Relaxed structures from a DFT study of N on C's site at the Si core of the basal 30° Shockley partial in SiC (P63mc)

They can include metastable forms and reference structures, such as a clean host or a free molecule. Learned potentials proposed many of the starting structures, and made any amorphous part.

The defect in the dipole's cell (C447NSi448, charge -1), relaxed in r2SCAN:
896
Lattice="19.1785 -20.1684 -0.681 18.2296 20.1684 0.7312 0 0 12.3107" pbc="T T T"
Si 11.87 0.265 0.047
Si 20.825 -2.199 0.132
C 15.399 -0.329 0.088
C 17.266 -17.952 0.197
Si 20.831 -17.333 0.197
C 20.897 -5.353 0.24
Si 19.108 -4.727 0.229
C 19.055 -2.832 0.158
C 24.431 -2.805 0.182
Si 15.494 -2.218 0.194
Si 26.212 -2.138 0.183
C 15.552 -15.427 0.297
C 20.886 -15.442 0.252
Si 19.111 -14.808 0.265
C 19.141 -12.912 0.296
C 24.501 -12.929 0.314
Si 15.585 -12.284 0.333
Si 20.924 -12.29 0.294
C 15.593 -10.399 0.33
C 20.932 -10.399 0.303
Si 17.369 -9.77 0.305
Si 22.713 -9.764 0.322
C 17.362 -7.877 0.286
C 22.705 -7.864 0.314
Si 15.583 -7.258 0.301
Si 20.919 -7.243 0.282
C 15.563 -5.373 0.273
Si 13.782 -4.754 0.313
Si 24.471 -4.698 0.274
C 13.743 -2.861 0.277
Si 10.249 -2.317 0.338
C 13.807 -12.893 0.374
C 10.257 -10.387 0.433
C 26.287 -10.407 0.381
Si 12.037 -9.772 0.382
Si 28.07 -9.768 0.445
C 12.032 -7.889 0.36
Si 10.252 -7.285 0.421
Si 26.28 -7.218 0.389
C 10.248 -5.412 0.423
C 26.271 -5.318 0.357
C 28.064 -7.858 0.468
Si 8.477 -4.785 0.497
Si 29.87 -4.656 0.511
C 8.485 -2.906 0.536
C 29.883 -2.722 0.527
C 31.652 -5.33 0.584
Si 4.994 -2.222 0.65
Si 8.666 0.248 0.592
C 3.215 -2.844 0.664
Si 31.705 -2.143 0.666
C 5.07 -0.328 0.748
C 31.825 -0.255 0.845
Si 3.32 0.312 0.777
Si 35.403 0.325 0.838
C 3.423 2.202 0.874
Si 7.049 2.786 0.938
Si 30.073 0.514 1.036
C 8.848 2.114 0.989
Si 33.733 2.851 0.974
C 7.09 4.683 0.996
Si 5.302 5.336 0.965
Si 7.112 7.859 1.039
C 30.251 2.376 1.115
Si 10.7 5.296 1.121
Si 32.017 5.384 1.087
C 10.691 7.21 1.121
Si 28.499 2.987 1.158
C 28.491 4.845 1.178
Si 26.714 5.42 1.249
C 26.708 7.301 1.238
Si 12.473 7.854 1.203
Si 28.488 7.906 1.18
C 12.463 9.754 1.211
Si 24.927 10.398 1.231
C 24.927 12.281 1.226
Si 12.461 12.938 1.239
C 25.016 2.243 1.32
C 12.5 4.683 1.258
C 23.191 4.747 1.326
Si 16.082 5.349 1.328
Si 21.414 5.368 1.345
C 16.055 7.246 1.282
C 21.388 7.262 1.311
Si 17.831 7.876 1.304
Si 23.159 7.891 1.287
C 17.817 9.766 1.291
C 23.15 9.774 1.268
Si 14.245 10.395 1.258
Si 19.596 10.399 1.292
C 14.245 12.299 1.277
C 19.6 12.293 1.299
Si 17.823 12.918 1.306
Si 23.157 12.908 1.271
C 17.846 14.807 1.336
C 23.171 14.792 1.301
Si 16.071 15.445 1.332
Si 21.406 15.431 1.336
Si 25.133 0.339 1.425
C 14.344 2.19 1.423
C 19.713 2.215 1.429
Si 12.527 2.786 1.354
Si 17.926 2.836 1.428
Si 23.243 2.855 1.374
C 17.87 4.725 1.359
C 16.121 17.34 1.393
Si 17.91 17.967 1.413
C 23.372 -0.297 1.521
Si 19.818 0.319 1.534
C 17.991 19.862 1.494
C 18.066 -0.321 1.575
Si 14.456 0.299 1.601
C 19.929 -17.958 1.722
Si 18.163 -17.327 1.744
C 16.396 -2.844 1.733
C 21.732 -2.822 1.693
Si 18.155 -2.209 1.686
Si 23.509 -2.18 1.684
C 12.665 -0.351 1.695
C 18.215 -15.436 1.8
Si 16.445 -14.801 1.835
Si 21.791 -14.816 1.8
C 21.818 -12.917 1.83
Si 18.251 -12.288 1.84
C 18.26 -10.399 1.843
Si 20.039 -9.767 1.839
C 14.695 -7.876 1.85
C 20.03 -7.872 1.823
Si 18.249 -7.25 1.817
C 18.226 -5.363 1.78
C 23.578 -5.339 1.815
Si 16.443 -4.737 1.793
Si 21.783 -4.717 1.773
C 27.2 -2.719 1.809
Si 12.829 -2.233 1.808
C 16.471 -12.907 1.864
Si 12.927 -12.269 1.926
Si 23.605 -12.296 1.85
C 12.929 -10.39 1.914
C 23.608 -10.4 1.867
Si 14.703 -9.767 1.872
Si 25.392 -9.763 1.911
C 25.384 -7.856 1.916
Si 12.913 -7.264 1.887
Si 23.596 -7.232 1.857
C 12.894 -5.377 1.869
Si 11.113 -4.757 1.946
Si 27.186 -4.647 1.894
Si 9.364 -9.774 1.98
C 9.361 -7.896 1.966
Si 7.588 -7.276 2.025
Si 28.963 -7.213 2.019
C 7.595 -5.4 2.046
C 28.972 -5.303 2.028
C 11.067 -2.83 1.952
Si 5.835 -4.75 2.106
Si 32.566 -4.703 2.144
Si 7.662 -2.259 2.118
Si 29.04 -2.117 2.119
C 5.873 -2.856 2.163
C 32.608 -2.806 2.202
Si 2.341 -2.208 2.214
C 7.824 -0.367 2.195
Si 34.411 -2.188 2.255
C 2.414 -0.313 2.292
Si 0.659 0.32 2.314
Si 6.022 0.286 2.277
C 34.506 -0.296 2.364
Si 32.733 0.347 2.399
Si 27.632 0.536 2.375
C 6.124 2.174 2.445
Si 4.341 2.819 2.43
C 29.268 -0.278 2.55
C 32.856 2.237 2.519
C 4.394 4.712 2.488
Si 9.782 2.727 2.62
Si 31.12 2.919 2.619
C 9.793 4.644 2.624
Si 8.001 5.308 2.558
C 8.009 7.219 2.583
Si 9.793 7.849 2.65
C 27.628 2.37 2.715
C 31.143 4.8 2.654
Si 29.376 5.43 2.71
C 29.378 7.308 2.714
C 9.787 9.754 2.674
Si 11.568 10.397 2.739
Si 25.864 2.911 2.83
C 25.832 4.79 2.806
Si 13.399 5.329 2.799
Si 24.061 5.392 2.85
C 13.377 7.231 2.758
C 18.724 7.255 2.85
C 24.045 7.28 2.825
Si 15.156 7.868 2.808
Si 20.497 7.882 2.847
Si 25.82 7.903 2.782
C 15.143 9.761 2.803
C 20.486 9.77 2.83
C 25.815 9.779 2.763
Si 16.924 10.397 2.827
Si 22.263 10.4 2.811
C 11.566 12.305 2.764
C 16.926 12.294 2.839
C 22.266 12.29 2.812
Si 15.145 12.923 2.825
Si 20.492 12.915 2.838
C 11.609 2.136 2.897
C 22.366 2.227 2.932
C 15.195 4.713 2.867
C 20.533 4.734 2.895
Si 18.752 5.359 2.891
C 15.167 14.816 2.854
C 20.512 14.802 2.868
Si 18.743 15.438 2.884
C 18.788 17.332 2.941
C 26.048 -0.253 3.016
Si 22.465 0.332 3.041
C 17.043 2.206 2.976
Si 15.245 2.824 2.95
Si 20.588 2.844 2.953
C 15.407 -0.333 3.132
C 20.71 -0.311 3.091
Si 17.156 0.31 3.089
C 19.052 -2.833 3.239
Si 20.82 -2.199 3.211
C 17.275 -17.952 3.277
Si 20.833 -17.334 3.274
C 20.887 -15.443 3.33
Si 19.112 -14.809 3.343
C 15.563 -5.373 3.348
C 20.895 -5.354 3.319
Si 19.106 -4.727 3.308
Si 24.477 -4.69 3.349
C 13.744 -2.865 3.334
C 24.444 -2.792 3.257
Si 15.494 -2.221 3.259
Si 26.233 -2.115 3.276
Si 11.794 0.255 3.296
C 15.559 -15.424 3.378
C 19.141 -12.913 3.374
C 24.5 -12.926 3.391
Si 15.589 -12.279 3.412
Si 20.924 -12.29 3.371
C 15.596 -10.396 3.406
C 20.931 -10.399 3.381
Si 17.371 -9.768 3.382
Si 22.713 -9.765 3.399
C 12.033 -7.889 3.438
C 17.363 -7.876 3.362
C 22.703 -7.866 3.392
Si 15.583 -7.259 3.379
Si 20.918 -7.244 3.36
C 26.279 -5.302 3.425
Si 13.784 -4.756 3.386
C 13.813 -12.881 3.46
C 10.256 -10.385 3.512
C 26.288 -10.407 3.458
Si 12.037 -9.771 3.459
Si 28.07 -9.766 3.52
C 28.066 -7.854 3.541
Si 10.252 -7.286 3.489
Si 26.283 -7.211 3.46
C 10.246 -5.414 3.494
Si 8.474 -4.79 3.586
Si 29.888 -4.689 3.606
C 8.473 -2.916 3.647
Si 10.228 -2.316 3.599
C 31.667 -5.346 3.661
C 3.215 -2.844 3.736
C 29.932 -2.798 3.662
Si 4.995 -2.222 3.719
Si 31.74 -2.174 3.761
C 5.079 -0.327 3.792
Si 3.324 0.311 3.834
Si 8.593 0.262 3.841
C 31.865 -0.284 3.942
Si 35.417 0.325 3.913
C 3.426 2.201 3.949
Si 30.108 0.368 4.033
Si 7.035 2.802 4.023
Si 5.299 5.341 4.043
C 8.812 2.138 4.085
C 30.216 2.262 4.139
Si 33.746 2.853 4.053
C 7.082 4.693 4.075
Si 7.111 7.859 4.116
C 10.218 -0.506 4.16
Si 28.479 2.931 4.238
Si 10.702 5.296 4.195
Si 32.029 5.402 4.173
C 10.692 7.21 4.197
C 12.505 4.688 4.329
C 28.491 4.811 4.257
Si 26.717 5.414 4.326
C 26.711 7.297 4.316
Si 12.474 7.854 4.28
Si 28.488 7.909 4.26
C 12.464 9.754 4.288
C 23.15 9.776 4.346
Si 14.247 10.393 4.335
Si 24.927 10.399 4.309
C 24.928 12.282 4.303
Si 12.468 12.93 4.317
Si 23.157 12.908 4.346
C 25.002 2.259 4.396
Si 12.54 2.796 4.426
C 17.869 4.725 4.437
C 23.186 4.752 4.404
Si 16.081 5.348 4.405
Si 21.411 5.371 4.422
C 16.054 7.245 4.36
C 21.386 7.264 4.389
Si 17.83 7.876 4.381
Si 23.157 7.894 4.365
C 17.817 9.766 4.368
Si 19.596 10.399 4.37
C 14.25 12.293 4.354
C 19.6 12.293 4.377
Si 17.823 12.917 4.383
C 17.846 14.807 4.413
C 23.171 14.792 4.374
Si 16.072 15.444 4.408
Si 21.405 15.432 4.411
Si 25.113 0.363 4.506
C 14.361 2.191 4.495
C 19.71 2.215 4.508
Si 17.923 2.834 4.506
Si 23.233 2.861 4.45
C 16.123 17.338 4.467
Si 17.913 17.966 4.49
C 23.36 -0.292 4.592
Si 19.806 0.319 4.614
C 17.999 19.861 4.573
C 18.047 -0.319 4.655
Si 14.541 0.298 4.663
C 19.933 -17.96 4.802
Si 18.166 -17.33 4.825
Si 21.784 -4.717 4.849
C 16.384 -2.841 4.811
C 21.733 -2.822 4.768
Si 18.146 -2.208 4.764
Si 23.507 -2.175 4.758
C 12.85 -0.365 4.752
C 18.218 -15.439 4.88
Si 16.448 -14.803 4.915
Si 21.788 -14.813 4.879
C 16.473 -12.908 4.943
C 21.817 -12.915 4.908
Si 18.252 -12.289 4.919
Si 23.605 -12.296 4.929
C 18.26 -10.4 4.921
C 23.609 -10.4 4.945
Si 20.038 -9.768 4.917
C 14.705 -7.89 4.928
C 20.028 -7.872 4.901
Si 18.246 -7.251 4.895
Si 23.596 -7.232 4.932
C 12.927 -5.416 4.947
C 18.222 -5.363 4.858
C 23.58 -5.339 4.888
Si 16.437 -4.736 4.872
C 27.196 -2.733 4.887
Si 12.875 -2.26 4.882
Si 12.926 -12.268 5.006
C 12.928 -10.39 4.993
Si 14.707 -9.774 4.95
Si 25.393 -9.762 4.986
C 9.364 -7.889 5.045
C 25.386 -7.852 4.989
Si 12.93 -7.284 4.965
Si 11.153 -4.836 5.02
Si 27.186 -4.657 4.971
C 11.167 -3.007 5.021
Si 9.366 -9.77 5.059
Si 7.586 -7.278 5.104
Si 28.962 -7.225 5.099
C 7.587 -5.404 5.127
C 28.969 -5.325 5.109
Si 5.825 -4.756 5.184
Si 32.577 -4.72 5.224
C 5.84 -2.87 5.243
Si 7.599 -2.251 5.199
Si 29.022 -2.137 5.194
C 32.635 -2.828 5.288
Si 2.348 -2.209 5.292
Si 34.428 -2.198 5.335
C 7.613 -0.358 5.296
C 2.434 -0.314 5.37
C 34.534 -0.304 5.44
Si 0.668 0.317 5.394
Si 5.926 0.302 5.369
C 29.163 -0.256 5.517
Si 32.783 0.335 5.469
C 6.1 2.187 5.525
Si 4.331 2.83 5.511
C 32.856 2.227 5.586
C 4.388 4.719 5.566
Si 8.003 5.308 5.635
Si 9.801 2.739 5.687
Si 31.103 2.877 5.661
C 9.798 4.651 5.701
C 31.134 4.765 5.71
C 8.009 7.219 5.66
Si 9.793 7.848 5.726
C 9.787 9.753 5.75
C 27.595 2.377 5.785
Si 29.375 5.422 5.776
C 13.375 7.228 5.836
C 29.38 7.302 5.787
C 25.816 9.78 5.841
Si 11.569 10.394 5.817
C 11.567 12.3 5.84
C 10.245 -0.514 5.9
Si 25.843 2.925 5.906
C 15.193 4.713 5.948
C 25.825 4.797 5.885
Si 13.396 5.326 5.879
Si 24.057 5.397 5.927
C 18.724 7.255 5.928
C 24.044 7.284 5.902
Si 15.155 7.866 5.886
Si 20.497 7.883 5.925
Si 25.82 7.902 5.86
C 15.143 9.759 5.881
C 20.486 9.77 5.908
Si 16.925 10.394 5.905
Si 22.263 10.401 5.889
C 16.929 12.291 5.917
C 22.267 12.292 5.89
Si 15.15 12.917 5.903
Si 20.493 12.915 5.916
C 15.175 14.808 5.932
C 20.514 14.803 5.946
C 25.949 -0.288 6.049
C 11.64 2.154 5.956
C 22.365 2.228 6.012
Si 15.241 2.823 6.031
Si 20.587 2.845 6.032
C 20.533 4.735 5.973
Si 18.752 5.359 5.968
Si 18.744 15.438 5.962
C 18.791 17.332 6.02
Si 22.462 0.332 6.117
Si 27.592 0.556 6.143
C 17.041 2.206 6.059
C 15.399 -0.329 6.243
C 20.709 -0.313 6.167
Si 11.87 0.265 6.203
Si 17.152 0.311 6.188
C 19.052 -2.834 6.313
C 24.43 -2.805 6.334
Si 15.494 -2.218 6.35
Si 20.819 -2.2 6.287
Si 26.209 -2.14 6.344
C 17.269 -17.957 6.356
Si 20.832 -17.334 6.355
C 20.887 -15.443 6.408
Si 19.113 -14.809 6.422
Si 20.925 -12.291 6.449
C 17.362 -7.878 6.441
Si 20.918 -7.245 6.437
C 15.562 -5.373 6.429
C 20.895 -5.355 6.395
Si 19.106 -4.728 6.384
Si 24.471 -4.699 6.426
C 13.743 -2.861 6.432
C 15.554 -15.434 6.456
C 13.806 -12.902 6.535
C 19.142 -12.913 6.452
C 24.501 -12.93 6.469
Si 15.585 -12.287 6.49
C 15.592 -10.401 6.486
C 20.932 -10.399 6.458
C 26.287 -10.409 6.534
Si 12.036 -9.771 6.539
Si 17.369 -9.771 6.461
Si 22.713 -9.765 6.477
C 12.032 -7.889 6.516
C 22.704 -7.865 6.468
Si 15.582 -7.259 6.457
Si 26.282 -7.216 6.538
C 26.276 -5.307 6.501
Si 13.782 -4.754 6.469
Si 10.249 -2.317 6.493
C 10.257 -10.389 6.589
Si 28.069 -9.771 6.598
C 28.063 -7.863 6.619
Si 10.252 -7.284 6.577
C 10.248 -5.412 6.579
C 31.67 -5.354 6.739
Si 8.477 -4.784 6.652
Si 29.89 -4.703 6.675
C 8.485 -2.906 6.691
C 29.94 -2.812 6.719
Si 8.666 0.248 6.747
C 3.215 -2.845 6.82
Si 4.993 -2.222 6.806
Si 31.749 -2.192 6.828
C 5.07 -0.328 6.904
Si 3.32 0.311 6.933
C 31.893 -0.299 6.98
Si 30.158 0.348 7.022
Si 35.413 0.321 6.997
C 3.424 2.201 7.031
C 8.848 2.114 7.144
Si 7.049 2.786 7.093
Si 33.736 2.844 7.132
Si 5.302 5.336 7.12
C 30.212 2.247 7.191
C 7.09 4.683 7.151
Si 32.016 5.371 7.246
Si 7.111 7.857 7.193
Si 28.484 2.962 7.308
C 28.495 4.824 7.33
Si 10.7 5.296 7.276
C 10.691 7.21 7.276
Si 28.49 7.903 7.337
C 12.5 4.683 7.413
Si 26.715 5.415 7.404
C 16.055 7.246 7.438
C 26.711 7.296 7.393
Si 12.473 7.853 7.358
Si 23.158 7.893 7.443
C 12.464 9.752 7.366
C 17.818 9.765 7.447
C 23.15 9.775 7.424
Si 14.248 10.39 7.413
Si 19.597 10.398 7.448
Si 24.927 10.397 7.387
C 14.252 12.29 7.432
C 24.927 12.28 7.381
Si 12.47 12.923 7.395
Si 23.156 12.907 7.427
C 25.005 2.247 7.478
Si 12.527 2.786 7.51
Si 23.234 2.859 7.533
C 17.87 4.726 7.515
C 23.188 4.75 7.482
Si 16.082 5.349 7.483
Si 21.411 5.369 7.501
C 21.387 7.263 7.467
Si 17.831 7.875 7.46
C 19.601 12.292 7.454
Si 17.825 12.916 7.461
C 17.848 14.805 7.491
C 23.17 14.791 7.456
Si 16.075 15.44 7.488
Si 21.405 15.431 7.491
Si 25.084 0.343 7.598
C 14.344 2.19 7.579
C 19.713 2.215 7.587
Si 17.926 2.836 7.585
C 16.126 17.335 7.55
Si 17.915 17.965 7.57
C 18.065 -0.321 7.732
C 23.346 -0.301 7.682
Si 19.816 0.319 7.694
C 17.998 19.859 7.653
C 21.727 -2.825 7.846
Si 18.154 -2.209 7.842
Si 23.501 -2.185 7.839
Si 14.457 0.299 7.757
C 19.929 -17.959 7.88
Si 18.163 -17.329 7.902
C 18.225 -5.364 7.936
Si 16.443 -4.737 7.949
Si 21.781 -4.719 7.926
C 16.395 -2.845 7.888
C 12.665 -0.351 7.85
C 18.216 -15.439 7.956
Si 16.445 -14.805 7.991
Si 21.791 -14.816 7.956
C 16.472 -12.911 8.019
C 21.818 -12.918 7.986
Si 18.251 -12.289 7.995
Si 23.605 -12.296 8.006
C 18.26 -10.401 7.998
C 23.608 -10.401 8.022
Si 14.702 -9.77 8.028
Si 20.038 -9.768 7.994
C 14.694 -7.878 8.005
C 20.03 -7.872 7.979
Si 12.913 -7.264 8.043
Si 18.248 -7.252 7.973
Si 23.596 -7.234 8.01
C 12.894 -5.377 8.025
C 23.577 -5.341 7.966
Si 27.186 -4.664 8.046
C 27.202 -2.735 7.955
Si 12.83 -2.233 7.964
Si 12.924 -12.274 8.08
C 12.927 -10.394 8.069
Si 9.364 -9.775 8.136
Si 25.392 -9.766 8.063
C 9.361 -7.897 8.121
C 25.384 -7.859 8.064
Si 11.113 -4.757 8.101
C 11.067 -2.83 8.107
Si 7.588 -7.277 8.18
Si 28.961 -7.232 8.174
C 7.595 -5.4 8.202
C 28.969 -5.334 8.181
Si 29.05 -2.163 8.245
Si 5.835 -4.75 8.261
Si 32.574 -4.723 8.304
C 5.873 -2.856 8.319
Si 7.662 -2.259 8.273
C 32.624 -2.828 8.37
Si 2.341 -2.209 8.371
Si 34.421 -2.201 8.417
C 7.824 -0.367 8.351
Si 6.022 0.286 8.433
C 2.414 -0.314 8.45
C 29.304 -0.305 8.504
C 34.508 -0.307 8.525
Si 0.659 0.318 8.475
Si 27.652 0.526 8.498
Si 32.741 0.322 8.564
C 6.124 2.173 8.6
Si 4.342 2.818 8.586
C 4.394 4.711 8.644
C 32.841 2.213 8.667
Si 8.001 5.308 8.714
C 8.008 7.218 8.738
Si 9.782 2.726 8.775
Si 31.083 2.837 8.751
C 9.793 4.644 8.78
C 31.123 4.737 8.793
Si 9.793 7.848 8.805
C 9.786 9.752 8.829
C 27.633 2.352 8.872
Si 29.371 5.411 8.864
C 13.377 7.23 8.913
C 29.378 7.294 8.868
Si 25.821 7.898 8.939
C 25.816 9.776 8.919
Si 11.569 10.391 8.895
C 11.567 12.296 8.919
Si 25.867 2.903 8.989
C 15.195 4.713 9.023
C 25.836 4.783 8.96
Si 13.399 5.329 8.954
Si 18.753 5.359 9.047
Si 24.064 5.389 9.005
C 18.724 7.254 9.006
C 24.047 7.278 8.98
Si 15.156 7.866 8.964
Si 20.498 7.882 9.003
C 15.144 9.758 8.959
C 20.486 9.769 8.986
Si 16.925 10.394 8.983
Si 22.263 10.4 8.967
C 16.93 12.291 8.995
C 22.266 12.29 8.968
Si 15.149 12.916 8.981
Si 20.493 12.914 8.994
C 15.174 14.807 9.011
C 20.512 14.801 9.025
Si 18.743 15.437 9.041
C 26.065 -0.264 9.133
C 11.609 2.136 9.052
C 17.043 2.206 9.132
C 22.369 2.226 9.093
Si 15.245 2.824 9.106
Si 20.59 2.844 9.112
C 20.534 4.734 9.052
C 18.789 17.33 9.1
Si 17.156 0.31 9.246
Si 22.467 0.331 9.21
C 15.407 -0.333 9.288
C 20.711 -0.312 9.252
C 17.265 -17.955 9.431
Si 20.833 -17.334 9.43
C 19.052 -2.833 9.394
C 24.439 -2.798 9.404
Si 15.495 -2.221 9.415
Si 20.821 -2.199 9.368
Si 26.229 -2.134 9.426
C 15.553 -15.432 9.529
C 20.888 -15.443 9.485
Si 19.112 -14.809 9.499
C 19.141 -12.913 9.529
C 24.499 -12.926 9.547
Si 20.925 -12.291 9.526
C 20.931 -10.4 9.536
Si 17.369 -9.771 9.538
C 17.362 -7.878 9.517
C 22.704 -7.866 9.546
Si 15.583 -7.259 9.534
Si 20.918 -7.244 9.516
C 15.563 -5.374 9.503
C 20.895 -5.355 9.474
Si 13.784 -4.756 9.541
Si 19.106 -4.728 9.463
Si 24.474 -4.696 9.501
C 13.744 -2.865 9.489
Si 11.794 0.255 9.451
C 13.808 -12.9 9.606
Si 15.585 -12.286 9.564
C 15.593 -10.401 9.56
C 26.287 -10.408 9.613
Si 12.036 -9.773 9.613
Si 22.713 -9.766 9.555
C 12.032 -7.89 9.593
Si 10.252 -7.286 9.644
Si 26.279 -7.223 9.611
C 10.247 -5.414 9.649
C 26.271 -5.324 9.571
C 10.256 -10.388 9.666
Si 28.07 -9.771 9.677
C 28.064 -7.862 9.698
Si 8.474 -4.79 9.741
Si 29.883 -4.718 9.749
C 31.667 -5.356 9.819
C 8.473 -2.917 9.802
C 29.922 -2.84 9.784
Si 10.228 -2.316 9.754
C 3.216 -2.844 9.892
Si 4.995 -2.222 9.875
Si 31.726 -2.198 9.916
C 5.079 -0.327 9.948
Si 3.324 0.311 9.99
Si 8.593 0.262 9.997
C 31.818 -0.309 10.095
Si 30.034 0.287 10.103
Si 35.405 0.322 10.077
C 3.426 2.201 10.105
C 8.812 2.138 10.241
Si 7.035 2.802 10.178
Si 33.732 2.845 10.207
C 7.082 4.693 10.23
Si 5.299 5.341 10.199
C 10.218 -0.506 10.315
C 30.19 2.188 10.304
Si 32.016 5.376 10.318
Si 7.111 7.858 10.271
Si 28.48 2.91 10.407
C 28.492 4.795 10.412
Si 10.701 5.296 10.351
C 10.691 7.21 10.353
Si 12.474 7.852 10.436
Si 28.488 7.904 10.414
C 12.464 9.752 10.445
C 12.505 4.688 10.484
Si 26.719 5.403 10.484
C 16.054 7.245 10.516
C 21.388 7.261 10.544
C 26.712 7.29 10.471
Si 17.83 7.875 10.538
Si 23.16 7.891 10.521
C 17.817 9.765 10.525
C 23.151 9.774 10.501
Si 14.248 10.39 10.491
Si 19.596 10.398 10.526
Si 24.927 10.398 10.463
C 14.251 12.289 10.51
C 19.6 12.292 10.533
C 24.928 12.282 10.458
Si 12.469 12.922 10.473
Si 17.823 12.916 10.54
Si 23.157 12.908 10.502
C 23.171 14.792 10.529
C 25.023 2.247 10.555
Si 12.54 2.796 10.581
Si 23.249 2.854 10.61
C 17.869 4.724 10.593
C 23.193 4.746 10.559
Si 16.081 5.348 10.561
Si 21.416 5.367 10.578
C 17.847 14.806 10.57
Si 16.073 15.441 10.567
Si 21.406 15.431 10.567
C 16.123 17.335 10.63
Si 17.912 17.965 10.649
C 23.393 -0.291 10.749
Si 25.173 0.348 10.673
C 14.36 2.192 10.651
C 19.711 2.214 10.665
Si 17.924 2.834 10.662
C 17.992 19.86 10.732
C 18.048 -0.319 10.812
Si 14.54 0.298 10.819
Si 19.809 0.318 10.772
C 21.738 -2.82 10.923
Si 18.148 -2.208 10.92
Si 23.517 -2.175 10.915
C 12.849 -0.366 10.907
C 19.931 -17.959 10.956
Si 18.162 -17.329 10.978
C 18.215 -15.438 11.033
Si 21.788 -14.812 11.034
C 18.223 -5.363 11.014
C 23.581 -5.34 11.044
Si 16.438 -4.736 11.027
Si 21.786 -4.715 11.004
C 16.385 -2.841 10.967
C 27.138 -2.808 11.029
Si 12.875 -2.26 11.038
Si 16.444 -14.803 11.067
C 16.471 -12.908 11.096
C 21.817 -12.915 11.064
Si 18.251 -12.289 11.073
Si 23.605 -12.296 11.084
C 12.929 -10.392 11.145
C 18.259 -10.4 11.076
C 23.609 -10.4 11.101
Si 14.707 -9.775 11.105
Si 20.038 -9.768 11.072
Si 25.392 -9.764 11.143
C 14.705 -7.89 11.083
C 20.029 -7.872 11.057
C 25.386 -7.855 11.146
Si 12.93 -7.284 11.12
Si 18.247 -7.251 11.05
Si 23.597 -7.233 11.088
C 12.927 -5.416 11.102
Si 27.159 -4.692 11.124
N 28.75 -0.477 11.052
Si 12.924 -12.272 11.155
Si 9.366 -9.771 11.213
C 9.364 -7.889 11.199
Si 11.153 -4.837 11.175
C 11.167 -3.007 11.177
Si 28.916 -2.187 11.22
Si 7.587 -7.278 11.259
Si 28.96 -7.226 11.257
C 7.588 -5.405 11.282
C 28.96 -5.326 11.262
Si 5.826 -4.756 11.339
Si 32.57 -4.713 11.383
C 5.841 -2.87 11.398
Si 7.6 -2.251 11.355
Si 2.348 -2.208 11.448
C 32.617 -2.819 11.45
Si 34.413 -2.194 11.493
C 7.613 -0.358 11.451
C 2.432 -0.313 11.525
Si 0.666 0.318 11.549
Si 5.926 0.302 11.524
C 34.499 -0.3 11.598
Si 32.729 0.339 11.636
C 6.1 2.188 11.68
C 32.841 2.228 11.74
Si 4.331 2.831 11.666
C 4.388 4.719 11.722
Si 9.801 2.74 11.842
Si 31.087 2.868 11.831
Si 8.003 5.309 11.791
C 8.008 7.219 11.816
C 9.798 4.652 11.857
C 31.129 4.763 11.859
Si 29.372 5.421 11.931
C 29.379 7.301 11.941
Si 9.793 7.848 11.883
C 9.787 9.752 11.907
C 27.64 2.326 11.955
C 25.839 4.778 12.042
Si 13.396 5.326 12.035
C 13.375 7.229 11.992
Si 15.155 7.866 12.043
Si 25.821 7.901 12.014
C 15.142 9.76 12.038
C 25.817 9.779 11.995
Si 11.568 10.394 11.974
Si 22.263 10.4 12.044
C 11.566 12.3 11.997
C 22.267 12.291 12.045
C 10.245 -0.514 12.056
C 11.639 2.154 12.111
Si 25.883 2.889 12.067
C 15.193 4.713 12.104
C 20.536 4.733 12.128
Si 18.754 5.359 12.124
Si 24.068 5.386 12.083
C 18.725 7.254 12.083
C 24.048 7.277 12.057
Si 20.498 7.881 12.08
C 20.487 9.769 12.063
Si 16.924 10.395 12.061
C 16.927 12.292 12.073
Si 15.146 12.92 12.059
Si 20.493 12.915 12.072
C 15.169 14.811 12.089
C 20.514 14.803 12.102
Si 18.744 15.438 12.118
C 26.049 -0.29 12.203
C 17.04 2.206 12.214
C 22.372 2.225 12.166
Si 15.241 2.823 12.187
Si 20.592 2.843 12.187
C 18.792 17.332 12.176
C 20.721 -0.311 12.322
Si 17.152 0.311 12.343
Si 22.481 0.33 12.271
Si 27.837 0.474 12.299
